Relaxed structures: Pm-3m Ti3AlN(110) on F-43m BN(110)

3 cells of Ti3AlN(110) on 8 of BN(110), with [1-11] along [001]; the film is strained by +1.5% and +1.5% in the plane and −1.2% along its normal. The learned potential PET-MAD placed the film on the substrate, for up to three pairs of terminations. DFT then relaxed up to 6 Å on each side of the interface, with the rest of the substrate held and the rest of the film rigid, and the same atoms of each slab alone.

The strained slab of Pm-3m Ti3AlN(110) alone (12 Al, 12 N and 36 Ti atoms), relaxed in r2SCAN+rVV10:
60
Lattice="0 7.2211 0 -10.2122 0 0 0 0 23.04" pbc="T T F"
Ti -5.817 0.8 6.573
Ti -0.732 0.799 6.567
Ti -9.222 3.207 6.573
Ti -4.136 3.206 6.567
Ti -7.54 5.614 6.567
Ti -2.413 5.614 6.573
Al -8.38 0.801 7.771
Al -1.572 3.208 7.771
Al -4.976 5.615 7.771
N -4.976 2.004 7.851
N -8.38 4.411 7.851
N -1.571 6.818 7.851
Ti -3.272 0.803 7.992
Ti -6.676 3.21 7.992
Ti -10.08 5.617 7.992
Ti -5.818 0.803 9.308
Ti -0.725 0.804 9.302
Ti -9.222 3.21 9.308
Ti -4.129 3.211 9.302
Ti -7.533 5.618 9.302
Ti -2.414 5.617 9.308
Al -3.273 0.801 10.731
N -10.082 2.004 10.728
Al -6.677 3.208 10.731
N -3.273 4.411 10.728
Al -10.082 5.615 10.731
N -6.678 6.818 10.728
Ti -8.38 0.801 10.774
Ti -1.571 3.208 10.774
Ti -4.976 5.615 10.774
Ti -5.827 0.801 12.175
Ti -0.723 0.797 12.171
Ti -9.231 3.208 12.175
Ti -4.128 3.204 12.171
Ti -7.532 5.611 12.171
Ti -2.423 5.615 12.175
Al -8.381 0.801 13.616
Ti -3.279 0.798 13.552
N -4.977 2.005 13.613
Ti -6.683 3.205 13.552
Al -1.573 3.208 13.616
N -8.381 4.412 13.613
Ti -10.087 5.612 13.552
Al -4.977 5.615 13.616
N -1.573 6.819 13.613
Ti -0.759 0.749 15.128
Ti -5.801 0.849 15.125
Ti -4.163 3.156 15.128
Ti -9.205 3.256 15.125
Ti -7.567 5.563 15.128
Ti -2.396 5.663 15.125
Al -3.278 0.802 16.351
N -10.08 1.999 16.372
Al -6.682 3.209 16.351
N -3.272 4.406 16.372
Al -10.086 5.616 16.351
N -6.676 6.813 16.372
Ti -8.385 0.8 16.519
Ti -1.577 3.207 16.519
Ti -4.981 5.614 16.519

The strained slab of Pm-3m Ti3AlN(110) alone (12 Al, 12 N and 36 Ti atoms), relaxed in r2SCAN+rVV10:
60
Lattice="0 7.2211 0 -10.2122 0 0 0 0 24" pbc="T T F"
Ti -8.302 1.55 6.6
Ti -1.494 3.957 6.6
Ti -4.898 6.364 6.6
N -9.228 0.239 7.579
N -2.419 2.646 7.579
N -5.823 5.054 7.579
Al -5.881 1.366 7.788
Ti -0.722 1.438 7.773
Al -9.286 3.773 7.788
Ti -4.125 3.846 7.774
Al -2.477 6.181 7.788
Ti -7.53 6.252 7.773
Ti -3.3 1.399 8.931
Ti -6.704 3.806 8.931
Ti -10.108 6.213 8.931
Ti -8.409 1.405 9.253
Ti -1.601 3.812 9.253
Ti -5.005 6.22 9.253
N -4.043 0.356 10.533
Al -0.677 1.504 10.544
N -7.447 2.763 10.533
Al -4.081 3.912 10.544
N -0.639 5.17 10.533
Al -7.485 6.319 10.544
Ti -5.777 1.511 10.609
Ti -9.181 3.918 10.609
Ti -2.373 6.325 10.609
Ti -8.283 1.581 12
Ti -3.176 1.581 12
Ti -6.58 3.988 12
Ti -1.474 3.988 12
Ti -9.984 6.395 12
Ti -4.879 6.395 12
N -9.14 0.369 13.446
Al -5.775 1.517 13.424
Ti -0.661 1.531 13.383
N -2.331 2.776 13.446
Al -9.179 3.924 13.424
Ti -4.065 3.938 13.383
N -5.736 5.184 13.446
Ti -7.469 6.346 13.383
Al -2.371 6.331 13.424
Ti -3.275 1.443 14.736
Ti -6.679 3.85 14.736
Ti -10.083 6.257 14.736
Ti -8.4 1.418 15.06
Ti -1.592 3.825 15.06
Ti -4.996 6.232 15.06
Al -0.74 1.416 16.185
Ti -5.814 1.464 16.241
Al -4.144 3.823 16.185
Ti -9.218 3.871 16.241
Al -7.548 6.23 16.185
Ti -2.41 6.278 16.241
N -4.093 0.289 16.367
N -7.497 2.696 16.367
N -0.688 5.103 16.367
Ti -3.158 1.603 17.352
Ti -6.562 4.01 17.352
Ti -9.966 6.417 17.352
